Relaxed surfaces of Pd33Se4 (Cmmm)

Miller indices refer to the conventional cell with roughly a = 39.5 Å, b = 3.9 Å, c = 7.8 Å. A slab's termination, or an adsorbate's site, needn't be the most stable one. Unless it was free, the lattice is the bulk crystal's, which may come from another functional.

A (100) slab (66 Pd and 8 Se atoms, net moment 16.4 μB), relaxed in r2SCAN+rVV10 with the first 40 atoms held:
74
Lattice="7.7835 0 0 0 7.8627 0 0 0 32.569" pbc="T T F"
Pd 0 1.952 12.234
Pd 3.892 1.952 12.234
Pd 0 5.911 12.234
Pd 3.892 5.911 12.234
Pd 1.946 0 12.298
Pd 5.838 0 12.298
Pd 1.946 3.931 12.314
Pd 5.838 3.931 12.314
Pd 0 0 14.207
Pd 3.892 0 14.207
Pd 1.946 1.962 14.22
Pd 5.838 1.962 14.22
Pd 0 3.931 14.198
Pd 3.892 3.931 14.198
Pd 1.946 5.901 14.22
Pd 5.838 5.901 14.22
Pd 1.946 0 16.13
Pd 5.838 0 16.13
Pd 1.946 3.931 16.126
Pd 5.838 3.931 16.126
Pd 0 1.967 16.155
Pd 3.892 1.967 16.155
Pd 0 5.895 16.155
Pd 3.892 5.895 16.155
Pd 0 0 18.084
Pd 3.892 0 18.084
Pd 1.946 1.967 18.059
Pd 5.838 1.967 18.059
Pd 0 3.931 18.088
Pd 3.892 3.931 18.088
Pd 1.946 5.895 18.059
Pd 5.838 5.895 18.059
Pd 1.946 0 20.006
Pd 5.838 0 20.006
Pd 0 1.962 19.994
Pd 3.892 1.962 19.994
Pd 1.946 3.931 20.015
Pd 5.838 3.931 20.015
Pd 0 5.901 19.994
Pd 3.892 5.901 19.994
Pd 0.621 0 7.561
Pd 3.271 0 7.561
Se 0.015 1.991 8.74
Se 3.877 1.991 8.74
Se 0.015 5.872 8.74
Se 3.877 5.872 8.74
Pd 5.838 2.003 10.241
Pd 5.838 5.859 10.241
Pd 3.931 0 10.306
Pd 7.744 0 10.306
Pd 1.946 1.958 10.281
Pd 0.019 3.931 10.318
Pd 3.873 3.931 10.318
Pd 1.946 5.905 10.281
Pd 0 0 21.909
Pd 3.892 0 21.909
Pd 0 3.931 21.91
Pd 3.892 3.931 21.91
Pd 1.946 1.964 21.988
Pd 5.838 1.964 21.988
Pd 1.946 5.898 21.988
Pd 5.838 5.898 21.988
Pd 1.946 0 23.933
Pd 5.838 0 23.933
Pd 0 1.965 23.922
Pd 3.892 1.965 23.922
Pd 1.946 3.931 23.932
Pd 5.838 3.931 23.932
Pd 0 5.897 23.922
Pd 3.892 5.897 23.922
Se 1.946 1.966 25.4
Se 5.838 1.966 25.4
Se 1.946 5.896 25.4
Se 5.838 5.896 25.4

A (001) slab (66 Pd and 8 Se atoms, net moment 15.6 μB), relaxed in r2SCAN+rVV10 with the first 37 atoms held:
74
Lattice="3.8917 0 0 -1.9459 19.9334 0 0 0 28.0546" pbc="T T F"
Se 0 1.644 11.074
Pd 1.946 3.137 11.101
Pd 0 5.094 11.072
Pd 1.946 7.08 11.083
Pd 0 9.015 11.088
Pd 1.946 10.919 11.088
Pd 0 12.854 11.083
Pd 1.946 14.84 11.072
Pd 0 16.797 11.101
Se 1.946 18.289 11.074
Pd 0 3.186 13.052
Pd 1.946 5.174 13.052
Pd 0 7.058 13.052
Pd 1.946 8.986 13.052
Pd 0 10.948 13.052
Pd 1.946 12.875 13.052
Pd 0 14.759 13.052
Pd 1.946 16.748 13.052
Se 0 1.644 15.029
Pd 1.946 3.137 15.003
Pd 0 5.094 15.031
Pd 1.946 7.08 15.021
Pd 0 9.015 15.016
Pd 1.946 10.919 15.016
Pd 0 12.854 15.021
Pd 1.946 14.84 15.031
Pd 0 16.797 15.003
Se 1.946 18.289 15.029
Pd 0 0 16.983
Pd 0 3.142 16.983
Pd 1.946 5.158 16.983
Pd 0 7.067 16.983
Pd 1.946 8.99 16.983
Pd 0 10.944 16.983
Pd 1.946 12.866 16.983
Pd 0 14.775 16.983
Pd 1.946 16.791 16.983
Se 0 1.803 7.043
Se 1.946 18.131 7.043
Pd 1.946 3.263 7.131
Pd 0 16.67 7.131
Pd 0 5.146 7.238
Pd 1.946 7.098 7.206
Pd 0 9.014 7.208
Pd 1.946 10.92 7.208
Pd 0 12.836 7.206
Pd 1.946 14.788 7.238
Pd 0 0 8.762
Pd 0 3.102 9.114
Pd 1.946 5.137 9.145
Pd 0 7.068 9.147
Pd 1.946 8.995 9.143
Pd 0 10.938 9.143
Pd 1.946 12.866 9.147
Pd 0 14.796 9.145
Pd 1.946 16.831 9.114
Pd 0 5.141 18.881
Pd 1.946 7.101 18.915
Pd 0 9.018 18.93
Pd 1.946 10.915 18.93
Pd 0 12.832 18.915
Pd 1.946 14.793 18.881
Se 0 1.695 19.031
Pd 1.946 3.167 19.013
Pd 0 16.767 19.013
Se 1.946 18.239 19.031
Pd 0 3.436 20.924
Pd 1.946 5.28 20.876
Pd 0 7.105 20.866
Pd 1.946 9.002 20.874
Pd 0 10.932 20.874
Pd 1.946 12.829 20.866
Pd 0 14.654 20.876
Pd 1.946 16.498 20.924

A (510) slab (99 Pd and 12 Se atoms, net moment 21.1 μB), relaxed in r2SCAN+rVV10 with the first 69 atoms held:
111
Lattice="7.8627 0 0 0 22.1811 0 0 0 29.0151" pbc="T T F"
Pd 0 7.295 11.408
Pd 3.931 7.303 11.412
Pd 1.967 2.98 11.467
Pd 5.895 2.98 11.467
Pd 0 20.842 11.524
Pd 3.931 20.857 11.531
Se 1.954 16.831 11.731
Se 5.909 16.831 11.731
Pd 0 4.713 12.313
Pd 3.931 4.717 12.315
Pd 1.952 9.068 12.273
Pd 5.911 9.068 12.273
Pd 1.962 0.388 12.367
Pd 5.901 0.388 12.367
Pd 0 18.176 12.388
Pd 3.931 18.216 12.408
Pd 0 10.822 13.129
Pd 3.931 10.783 13.11
Pd 0 2.104 13.205
Pd 3.931 2.1 13.203
Pd 1.962 6.43 13.151
Pd 5.901 6.43 13.151
Pd 1.952 19.93 13.244
Pd 5.911 19.93 13.244
Se 1.954 12.168 13.786
Se 5.909 12.168 13.786
Pd 3.931 8.142 13.987
Pd 0 8.157 13.994
Pd 1.967 3.838 14.051
Pd 5.895 3.838 14.051
Pd 1.98 17.318 14.135
Pd 5.882 17.318 14.135
Pd 0 21.704 14.11
Pd 3.931 21.696 14.106
Pd 0 13.646 14.508
Pd 0 5.588 14.905
Pd 3.931 5.596 14.909
Pd 1.98 9.973 14.88
Pd 5.882 9.973 14.88
Pd 1.967 1.273 14.964
Pd 5.895 1.273 14.964
Pd 0 19.135 15.021
Pd 3.931 19.149 15.029
Se 1.954 15.124 15.229
Se 5.909 15.124 15.229
Pd 0 3.006 15.81
Pd 3.931 3.01 15.812
Pd 1.952 7.361 15.771
Pd 5.911 7.361 15.771
Pd 0 16.469 15.886
Pd 3.931 16.509 15.905
Pd 1.962 20.862 15.864
Pd 5.901 20.862 15.864
Pd 1.962 4.723 16.648
Pd 5.901 4.723 16.648
Pd 0 9.115 16.627
Pd 3.931 9.076 16.608
Pd 0 0.397 16.702
Pd 3.931 0.393 16.7
Pd 1.952 18.223 16.742
Pd 5.911 18.223 16.742
Se 1.954 10.461 17.284
Se 5.909 10.461 17.284
Pd 1.967 2.131 17.548
Pd 5.895 2.131 17.548
Pd 0 6.45 17.491
Pd 3.931 6.435 17.484
Pd 0 19.997 17.607
Pd 3.931 19.989 17.603
Pd 1.988 21.159 7.2
Pd 5.875 21.159 7.2
Pd 0 0.599 8.06
Pd 3.931 0.6 8.08
Se 1.904 18.844 8.13
Se 5.958 18.844 8.13
Pd 3.931 20.076 8.786
Pd 0 20.184 8.832
Pd 1.962 2.208 8.882
Pd 5.9 2.208 8.882
Pd 0 3.87 9.736
Pd 3.931 3.871 9.732
Pd 0 17.565 9.658
Pd 1.983 21.761 9.812
Pd 5.88 21.761 9.812
Pd 0 1.28 10.642
Pd 3.931 1.296 10.648
Pd 1.967 5.566 10.58
Pd 5.896 5.566 10.58
Pd 2.056 19.106 10.61
Pd 5.806 19.106 10.61
Pd 0 15.613 12.819
Pd 0 3.828 18.363
Pd 3.931 3.829 18.365
Pd 1.972 8.248 18.431
Pd 5.89 8.248 18.431
Pd 1.968 21.727 18.433
Pd 5.895 21.727 18.433
Pd 1.964 5.557 19.189
Pd 5.898 5.557 19.189
Pd 0 1.25 19.278
Pd 3.931 1.251 19.279
Pd 1.965 2.913 20.13
Pd 5.898 2.913 20.13
Pd 0 7.19 20.175
Pd 3.931 7.183 20.176
Pd 0 4.514 20.926
Pd 3.931 4.513 20.929
Se 1.967 8.373 20.923
Se 5.895 8.373 20.923
Pd 1.965 6.105 21.81
Pd 5.898 6.105 21.81

A (201) slab (66 Pd and 8 Se atoms, net moment 15.4 μB), relaxed in r2SCAN+rVV10 with the first 49 atoms held:
74
Lattice="3.8917 0 0 -1.9459 21.4281 0 0 0 32.6108" pbc="T T F"
Pd 0 15.95 11.653
Pd 0 9.792 11.984
Pd 1.946 20.291 12.039
Pd 1.946 14.133 12.37
Pd 1.946 7.962 12.675
Pd 0 18.447 12.777
Pd 0 12.345 13.075
Pd 0 1.364 13.18
Se 0 6.583 13.248
Pd 1.946 16.649 13.492
Pd 1.946 10.569 13.776
Pd 0 20.942 13.91
Pd 0 14.878 14.191
Se 0 3.524 14.454
Pd 0 8.693 14.515
Pd 1.946 19.19 14.601
Pd 1.946 13.076 14.896
Pd 1.946 2.126 14.977
Pd 0 17.397 15.308
Pd 0 11.225 15.615
Pd 0 0.316 15.722
Pd 0 5.77 15.668
Pd 1.946 15.572 16.028
Pd 1.946 9.415 16.36
Pd 0 19.893 16.441
Pd 0 13.779 16.736
Pd 0 2.847 16.821
Se 0 8.017 16.882
Pd 1.946 18.091 17.146
Pd 1.946 12.026 17.427
Pd 1.946 0.972 17.561
Pd 0 16.319 17.845
Se 0 4.957 18.089
Pd 0 10.176 18.157
Pd 1.946 20.624 18.262
Pd 1.946 14.521 18.56
Pd 1.946 3.579 18.662
Pd 0 18.836 18.967
Pd 0 12.678 19.298
Pd 0 1.748 19.353
Pd 1.946 17.018 19.684
Pd 1.946 10.847 19.989
Pd 0 21.333 20.091
Pd 0 15.23 20.389
Pd 0 4.249 20.495
Se 0 9.468 20.562
Pd 1.946 19.534 20.806
Pd 1.946 13.454 21.09
Pd 1.946 2.399 21.224
Se 0 0.14 6.997
Pd 0 20.291 7.675
Pd 0 2.213 8.216
Pd 1.946 18.631 8.462
Pd 0 16.889 9.14
Pd 1.946 21.189 9.485
Pd 1.946 15.173 9.864
Pd 0 19.43 10.265
Se 0 1.967 10.614
Pd 0 13.429 10.565
Pd 1.946 17.704 10.974
Pd 1.946 0.668 11.331
Pd 1.946 11.645 11.266
Pd 0 17.778 21.482
Pd 0 0.635 21.876
Pd 0 11.564 21.886
Pd 1.946 16.001 22.17
Pd 0 20.286 22.594
Pd 0 14.194 22.866
Pd 1.946 18.495 23.306
Pd 1.946 12.49 23.715
Pd 0 16.763 23.995
Se 0 11.222 24.354
Pd 1.946 15.099 24.682
Pd 0 13.419 25.44

A (310) slab (99 Pd and 12 Se atoms, net moment 21.2 μB), relaxed in r2SCAN+rVV10 with the first 50 atoms held:
111
Lattice="7.8627 0 0 0 20.7706 0 0 0 27.4563" pbc="T T F"
Pd 0 2.216 11.443
Pd 3.931 2.231 11.448
Se 1.954 15.911 11.399
Se 5.909 15.911 11.399
Pd 1.962 10.148 11.738
Pd 5.901 10.148 11.738
Pd 0 17.489 11.861
Pd 1.962 4.06 11.983
Pd 5.901 4.06 11.983
Pd 0 11.992 12.278
Pd 3.931 11.977 12.274
Se 1.954 19.067 12.323
Se 5.909 19.067 12.323
Pd 0 5.893 12.52
Pd 3.931 5.889 12.519
Pd 0 20.505 12.744
Pd 1.98 13.932 12.847
Pd 5.882 13.932 12.847
Pd 3.931 20.547 12.756
Pd 1.967 7.744 13.062
Pd 5.895 7.744 13.062
Pd 1.952 1.607 13.292
Pd 5.911 1.607 13.292
Pd 0 9.613 13.609
Pd 3.931 9.622 13.612
Pd 0 3.501 13.847
Pd 3.931 3.492 13.844
Pd 1.952 11.507 14.164
Pd 5.911 11.507 14.164
Pd 1.967 5.37 14.394
Pd 5.895 5.37 14.394
Pd 1.98 19.953 14.61
Pd 5.882 19.953 14.61
Pd 3.931 13.338 14.7
Pd 0 13.38 14.713
Pd 0 7.221 14.936
Pd 3.931 7.225 14.938
Se 1.954 14.817 15.133
Se 5.909 14.817 15.133
Pd 0 1.122 15.178
Pd 3.931 1.138 15.182
Pd 1.962 9.054 15.473
Pd 5.901 9.054 15.473
Pd 0 16.395 15.596
Pd 1.962 2.966 15.718
Pd 5.901 2.966 15.718
Pd 0 10.898 16.013
Pd 3.931 10.883 16.009
Se 1.954 17.974 16.058
Se 5.909 17.974 16.058
Pd 2.014 1.814 7.122
Pd 5.849 1.814 7.122
Pd 0 3.556 7.691
Pd 3.931 3.554 7.738
Pd 1.966 5.266 8.259
Pd 5.897 5.266 8.259
Se 1.901 20.446 8.4
Se 5.962 20.446 8.4
Pd 0 7.046 8.811
Pd 3.931 7.051 8.807
Pd 3.931 0.981 8.901
Pd 0 1.146 8.86
Pd 1.966 8.86 9.35
Pd 5.897 8.86 9.35
Pd 1.984 2.822 9.607
Pd 5.879 2.822 9.607
Pd 0 10.692 9.881
Pd 3.931 10.692 9.889
Pd 0 19.445 9.913
Pd 0 4.647 10.134
Pd 3.931 4.666 10.147
Pd 1.954 12.569 10.479
Pd 5.909 12.569 10.479
Pd 1.963 6.482 10.668
Pd 5.9 6.482 10.668
Pd 2.025 0.319 10.837
Pd 5.837 0.319 10.837
Pd 3.931 14.446 10.957
Pd 0 14.479 10.957
Pd 0 8.315 11.215
Pd 3.931 8.317 11.217
Pd 0 4.799 16.241
Pd 3.931 4.796 16.24
Pd 0 19.398 16.49
Pd 3.931 19.438 16.495
Pd 1.975 12.828 16.642
Pd 5.888 12.828 16.642
Pd 1.966 6.629 16.787
Pd 5.896 6.629 16.787
Pd 1.954 0.545 16.977
Pd 5.908 0.545 16.977
Pd 0 8.455 17.31
Pd 3.931 8.457 17.31
Pd 0 2.421 17.574
Pd 3.931 2.42 17.568
Pd 1.963 10.301 17.837
Pd 5.9 10.301 17.837
Pd 1.967 4.251 18.107
Pd 5.896 4.251 18.107
Pd 0 12.082 18.535
Pd 3.931 12.073 18.534
Pd 0 6.068 18.645
Pd 3.931 6.068 18.646
Se 1.969 13.374 19.076
Se 5.894 13.374 19.076
Pd 1.966 7.85 19.195
Pd 5.897 7.85 19.195
Pd 0 9.564 19.721
Pd 3.931 9.565 19.721
Pd 1.965 11.284 20.326
Pd 5.897 11.284 20.326

A (101) slab (99 Pd and 12 Se atoms, net moment 22.6 μB), relaxed in r2SCAN+rVV10 with the first 72 atoms held:
111
Lattice="3.8917 0 0 0 40.6348 0 0 0 30.6905" pbc="T T F"
Pd 0 27.66 11.598
Pd 0 37.536 11.639
Pd 1.946 17.224 11.667
Pd 0 15.274 12.041
Pd 1.946 25.682 11.988
Pd 1.946 35.59 12.034
Pd 1.946 13.375 12.41
Pd 0 33.693 12.413
Pd 1.946 22.6 12.596
Pd 0 11.506 12.778
Pd 1.946 31.825 12.782
Pd 1.946 9.609 13.158
Pd 1.946 19.517 13.204
Pd 0 29.925 13.151
Pd 0 39.791 13.212
Pd 1.946 27.975 13.525
Pd 0 7.663 13.552
Pd 0 17.539 13.594
Pd 1.946 37.84 13.597
Pd 1.946 5.737 13.903
Pd 0 26.06 13.932
Pd 1.946 15.666 13.963
Pd 0 35.992 13.961
Se 0 4.278 14.218
Se 1.946 24.591 14.194
Pd 0 13.78 14.335
Pd 1.946 34.101 14.334
Pd 1.946 11.863 14.713
Pd 0 32.176 14.714
Se 1.946 21.364 14.831
Se 0 1.052 14.854
Pd 0 9.977 15.085
Pd 0 19.905 15.146
Pd 1.946 30.285 15.087
Pd 1.946 40.217 15.117
Pd 1.946 8.104 15.455
Pd 1.946 17.98 15.496
Pd 0 28.437 15.452
Pd 0 38.303 15.524
Pd 0 6.125 15.845
Pd 1.946 26.486 15.836
Pd 0 16.033 15.891
Pd 1.946 36.352 15.898
Pd 1.946 14.136 16.27
Pd 0 34.453 16.267
Pd 0 3.043 16.453
Pd 0 12.268 16.639
Pd 1.946 32.585 16.635
Pd 1.946 10.368 17.008
Pd 0 30.687 17.015
Pd 1.946 20.235 17.069
Pd 0 40.595 17.061
Pd 0 8.418 17.382
Pd 1.946 28.741 17.409
Pd 0 18.284 17.454
Pd 1.946 38.617 17.451
Pd 1.946 6.504 17.789
Pd 1.946 16.436 17.819
Pd 0 26.815 17.76
Pd 0 36.744 17.82
Se 0 5.034 18.051
Se 1.946 25.356 18.075
Pd 0 14.545 18.191
Pd 1.946 34.858 18.192
Pd 1.946 12.619 18.571
Pd 0 32.941 18.57
Se 0 1.808 18.688
Pd 0 10.728 18.944
Pd 1.946 31.055 18.942
Pd 1.946 0.348 19.003
Pd 1.946 8.88 19.309
Pd 0 29.182 19.312
Se 0 39.674 6.9
Pd 1.946 38.298 7.34
Pd 0 36.525 7.824
Pd 1.946 34.688 8.197
Pd 0 0.867 8.465
Pd 0 32.875 8.594
Pd 1.946 31.043 8.961
Pd 0 29.181 9.321
Pd 0 38.866 9.282
Pd 1.946 27.264 9.732
Pd 1.946 36.998 9.739
Pd 0 25.377 10.039
Pd 0 35.17 10.133
Se 1.946 23.924 10.307
Pd 1.946 33.305 10.507
Se 0 0.203 10.783
Pd 0 31.41 10.88
Se 1.946 20.522 10.99
Pd 1.946 29.532 11.244
Pd 0 19.077 11.283
Pd 1.946 39.435 11.264
Pd 0 39.012 19.298
Pd 0 7.055 19.652
Pd 1.946 37.095 19.719
Pd 1.946 27.179 19.756
Pd 0 35.221 20.106
Pd 1.946 33.364 20.472
Pd 0 31.492 20.833
Pd 0 0.471 20.927
Pd 1.946 29.591 21.192
Pd 1.946 39.286 21.269
Pd 0 37.486 21.626
Pd 0 27.763 21.722
Pd 1.946 35.627 22.011
Se 1.946 26.402 22.123
Pd 0 33.745 22.389
Pd 1.946 31.917 22.765
Pd 0 30.157 23.144
Pd 1.946 28.37 23.586

A (101) slab (99 Pd and 12 Se atoms, net moment 19.7 μB), relaxed in r2SCAN+rVV10 with the first 37 atoms held:
111
Lattice="3.8917 0 0 0 40.6348 0 0 0 25.4732" pbc="T T F"
Pd 1.946 10.341 10.997
Pd 0 30.655 10.998
Se 1.946 19.843 11.115
Se 0 40.165 11.138
Pd 0 8.455 11.369
Pd 0 18.384 11.43
Pd 1.946 28.764 11.371
Pd 1.946 38.695 11.401
Pd 1.946 6.582 11.738
Pd 0 26.915 11.735
Pd 1.946 16.458 11.78
Pd 0 36.781 11.807
Pd 0 4.604 12.129
Pd 1.946 24.964 12.12
Pd 0 14.512 12.175
Pd 1.946 34.831 12.181
Pd 1.946 12.614 12.554
Pd 0 32.931 12.551
Pd 0 1.521 12.737
Pd 0 10.746 12.923
Pd 1.946 31.063 12.919
Pd 1.946 8.847 13.292
Pd 0 29.166 13.299
Pd 0 39.074 13.345
Pd 1.946 18.713 13.353
Pd 0 6.896 13.666
Pd 0 16.762 13.738
Pd 1.946 27.219 13.693
Pd 1.946 37.095 13.735
Pd 0 25.294 14.044
Pd 1.946 4.982 14.073
Pd 1.946 14.914 14.102
Pd 0 35.223 14.104
Se 0 3.513 14.335
Se 1.946 23.835 14.359
Pd 0 13.023 14.475
Pd 1.946 33.336 14.476
Se 0 38.839 7.083
Se 1.946 19.003 7.226
Pd 1.946 9.578 7.289
Pd 0 29.893 7.267
Pd 1.946 37.547 7.502
Pd 0 7.748 7.603
Pd 0 17.558 7.578
Pd 1.946 28.084 7.558
Pd 1.946 5.966 7.912
Pd 0 26.321 7.874
Pd 1.946 15.691 8.011
Pd 1.946 24.514 8.014
Pd 0 35.836 8.031
Pd 0 4.138 8.196
Pd 0 13.775 8.346
Pd 1.946 34.008 8.343
Pd 1.946 11.938 8.666
Pd 0 32.216 8.667
Pd 1.946 20.859 8.915
Pd 1.946 30.388 9.047
Pd 0 10.089 9.054
Pd 0 38.245 9.444
Pd 1.946 8.129 9.507
Pd 1.946 18.01 9.498
Pd 0 28.447 9.495
Pd 1.946 26.518 9.847
Pd 0 6.192 9.892
Pd 0 16.039 9.894
Se 1.946 23.117 9.94
Pd 1.946 36.3 9.925
Pd 1.946 4.243 10.135
Pd 0 24.577 10.116
Pd 1.946 14.15 10.263
Pd 0 34.426 10.29
Se 0 2.8 10.381
Pd 0 12.267 10.631
Pd 1.946 32.565 10.639
Pd 1.946 11.113 14.835
Pd 0 31.411 14.843
Se 0 0.243 15.092
Pd 0 9.252 15.183
Pd 1.946 29.528 15.21
Pd 1.946 39.434 15.339
Pd 0 19.101 15.357
Pd 1.946 7.378 15.548
Se 1.946 20.561 15.533
Pd 1.946 17.16 15.626
Pd 0 27.638 15.579
Pd 0 37.485 15.582
Pd 0 5.433 16.029
Pd 0 15.23 15.978
Pd 1.946 25.667 15.975
Pd 1.946 35.549 15.967
Pd 1.946 13.29 16.426
Pd 0 33.589 16.419
Pd 1.946 22.818 16.558
Pd 0 11.462 16.806
Pd 1.946 31.74 16.807
Pd 1.946 9.67 17.13
Pd 0 29.903 17.128
Pd 0 39.539 17.277
Pd 0 7.841 17.442
Pd 1.946 19.164 17.459
Pd 1.946 27.986 17.463
Pd 0 17.357 17.599
Pd 1.946 37.712 17.561
Pd 1.946 15.594 17.915
Pd 0 26.12 17.895
Pd 0 35.929 17.87
Pd 1.946 6.131 17.971
Pd 0 13.784 18.207
Se 1.946 24.675 18.247
Pd 1.946 34.099 18.184
Se 0 4.838 18.39

A (111) slab (99 Pd and 12 Se atoms, net moment 25.1 μB), relaxed in r2SCAN+rVV10 with the first 39 atoms held:
111
Lattice="8.7732 0 0 0.8632 20.0096 0 0 0 24.5395" pbc="T T F"
Pd 7.084 8.296 10.45
Pd 2.694 10.193 10.615
Pd 8.844 2.414 10.81
Pd 7.079 12.121 10.783
Pd 4.457 4.379 10.982
Pd 2.708 14.099 10.963
Pd 8.844 6.271 11.148
Pd 7.095 16.048 11.134
Pd 4.457 8.196 11.316
Se 2.706 17.535 11.263
Se 1.843 0.802 11.55
Pd 8.844 10.146 11.487
Pd 6.232 2.288 11.681
Pd 4.457 12.057 11.654
Pd 8.844 13.943 11.819
Pd 1.845 4.238 11.851
Pd 6.216 6.217 12.017
Pd 4.457 15.968 11.996
Pd 1.831 8.144 12.186
Pd 4.457 19.098 12.27
Pd 6.221 10.041 12.354
Pd 3.594 2.218 12.544
Pd 1.836 11.969 12.523
Pd 7.981 4.243 12.721
Pd 6.206 13.948 12.688
Pd 3.594 6.128 12.886
Pd 1.819 15.897 12.858
Se 6.208 17.384 12.99
Pd 7.981 8.039 13.053
Pd 3.594 9.99 13.224
Se 5.345 0.651 13.276
Pd 0.956 2.138 13.405
Pd 7.981 11.914 13.392
Pd 5.343 4.087 13.576
Pd 3.594 13.807 13.557
Pd 7.981 15.772 13.729
Pd 0.972 6.065 13.757
Pd 5.357 7.992 13.925
Pd 0.968 9.889 14.089
Pd 4.453 10.484 7.301
Pd 1.799 2.912 7.376
Pd 8.822 12.418 7.451
Pd 6.207 4.804 7.598
Pd 4.426 14.328 7.591
Pd 8.79 16.026 7.591
Pd 1.791 6.579 7.786
Se 4.41 17.755 7.821
Se 3.516 1.331 7.897
Pd 6.174 8.5 7.912
Pd 1.801 10.438 8.045
Pd 7.981 2.841 8.167
Pd 6.191 12.331 8.182
Pd 1.809 14.203 8.347
Pd 3.586 4.629 8.39
Pd 7.947 6.556 8.526
Pd 6.132 16.207 8.489
Pd 3.528 8.401 8.671
Pd 7.93 10.31 8.816
Pd 5.306 2.606 8.948
Pd 3.531 12.279 9.035
Pd 7.881 14.185 9.24
Pd 0.925 4.561 9.251
Pd 3.5 16.153 9.344
Se 7.992 17.507 9.294
Pd 5.29 6.469 9.396
Pd 3.864 19.506 9.459
Se 7.115 1.136 9.636
Pd 0.903 8.369 9.55
Pd 5.313 10.277 9.793
Pd 2.703 2.441 9.923
Pd 0.927 12.189 9.952
Pd 5.306 14.118 10.11
Pd 7.052 4.445 10.151
Pd 0.92 16.057 10.226
Pd 2.687 6.376 10.313
Pd 5.364 11.81 14.227
Pd 7.131 2.128 14.314
Pd 2.745 4.068 14.429
Pd 0.999 13.741 14.389
Pd 7.125 5.996 14.588
Pd 5.349 15.745 14.616
Pd 2.738 7.909 14.747
Se 0.937 17.05 14.904
Pd 7.148 9.816 14.989
Pd 2.762 11.717 15.144
Pd 5.05 18.689 15.08
Se 0.059 0.679 15.246
Pd 4.551 2.033 15.196
Pd 8.943 4.001 15.299
Pd 7.126 13.625 15.288
Pd 4.52 5.907 15.504
Pd 2.745 15.58 15.592
Pd 8.894 7.875 15.723
Pd 4.524 9.785 15.868
Pd 8.878 11.63 16.014
Pd 1.919 1.979 16.05
Pd 4.466 13.556 16.149
Pd 6.243 3.983 16.193
Pd 1.861 5.855 16.357
Pd 8.843 15.345 16.372
Pd 6.25 7.748 16.494
Pd 1.877 9.685 16.627
Se 4.535 16.855 16.642
Se 3.642 0.43 16.718
Pd 6.26 11.607 16.754
Pd 8.034 2.16 16.949
Pd 3.625 3.858 16.948
Pd 1.845 13.381 16.941
Pd 8.002 5.768 17.089
Pd 3.598 7.701 17.238
Pd 6.253 15.273 17.163

A (310) slab (99 Pd and 12 Se atoms, net moment 22.8 μB), relaxed in r2SCAN+rVV10 with the first 41 atoms held:
111
Lattice="7.8627 0 0 0 20.7706 0 0 0 25.2521" pbc="T T F"
Pd 0 11.801 10.64
Pd 3.931 11.809 10.642
Pd 0 5.689 10.877
Pd 3.931 5.68 10.875
Pd 1.952 13.695 11.194
Pd 5.911 13.695 11.194
Pd 1.967 7.558 11.425
Pd 5.895 7.558 11.425
Pd 1.98 1.37 11.64
Pd 5.882 1.37 11.64
Pd 3.931 15.526 11.731
Pd 0 15.568 11.743
Pd 0 9.409 11.967
Pd 3.931 9.413 11.968
Pd 0 3.31 12.208
Pd 3.931 3.325 12.213
Se 1.954 17.005 12.164
Se 5.909 17.005 12.164
Pd 1.962 11.242 12.504
Pd 5.901 11.242 12.504
Pd 0 18.583 12.626
Pd 1.962 5.154 12.748
Pd 5.901 5.154 12.748
Pd 0 13.086 13.044
Pd 3.931 13.07 13.039
Se 1.954 20.161 13.088
Se 5.909 20.161 13.088
Pd 0 6.987 13.285
Pd 3.931 6.983 13.284
Pd 0 0.828 13.509
Pd 3.931 0.87 13.521
Pd 1.98 15.026 13.612
Pd 5.882 15.026 13.612
Pd 1.967 8.838 13.827
Pd 5.895 8.838 13.827
Pd 1.952 2.701 14.058
Pd 5.911 2.701 14.058
Pd 0 10.707 14.375
Pd 3.931 10.716 14.377
Pd 0 4.595 14.612
Pd 3.931 4.586 14.61
Pd 0 6.889 7.276
Pd 3.931 6.892 7.277
Pd 2.043 14.741 7.58
Pd 5.82 14.741 7.58
Pd 1.963 8.676 7.757
Pd 5.899 8.676 7.757
Pd 0 16.402 7.886
Pd 1.974 2.668 7.95
Pd 5.889 2.668 7.95
Pd 3.931 16.65 8.088
Se 1.811 17.944 8.24
Se 6.052 17.944 8.24
Pd 0 10.489 8.257
Pd 3.931 10.48 8.258
Pd 0 4.427 8.45
Pd 3.931 4.446 8.454
Pd 1.971 12.295 8.73
Pd 5.891 12.295 8.73
Pd 1.961 6.208 8.985
Pd 5.901 6.208 8.985
Pd 0 19.698 9.146
Se 1.942 0.579 9.237
Se 5.921 0.579 9.237
Pd 0 14.091 9.269
Pd 3.931 14.12 9.326
Pd 0 8.101 9.613
Pd 3.931 8.097 9.613
Pd 0 1.952 9.747
Pd 3.931 1.997 9.755
Pd 1.944 16.115 9.888
Pd 5.919 16.115 9.888
Pd 1.967 9.971 10.12
Pd 5.896 9.971 10.12
Pd 1.954 3.831 10.376
Pd 5.908 3.831 10.376
Pd 1.954 12.565 14.876
Pd 5.908 12.565 14.876
Pd 1.967 6.424 15.132
Pd 5.896 6.424 15.132
Pd 1.944 0.281 15.364
Pd 5.919 0.281 15.364
Pd 0 14.443 15.505
Pd 3.931 14.399 15.497
Pd 0 8.295 15.639
Pd 3.931 8.299 15.639
Pd 3.931 2.275 15.926
Pd 0 2.304 15.983
Se 1.942 15.817 16.015
Se 5.921 15.817 16.015
Pd 0 17.468 16.106
Pd 1.961 10.188 16.267
Pd 5.901 10.188 16.267
Pd 1.971 4.1 16.522
Pd 5.891 4.1 16.522
Pd 3.931 11.95 16.798
Pd 0 11.968 16.802
Pd 0 5.906 16.995
Pd 3.931 5.916 16.994
Se 1.811 19.223 17.012
Se 6.052 19.223 17.012
Pd 3.931 20.516 17.164
Pd 1.974 13.727 17.302
Pd 5.889 13.727 17.302
Pd 0 20.764 17.367
Pd 1.963 7.719 17.496
Pd 5.899 7.719 17.496
Pd 2.043 1.654 17.673
Pd 5.82 1.654 17.673
Pd 0 9.507 17.976
Pd 3.931 9.503 17.975
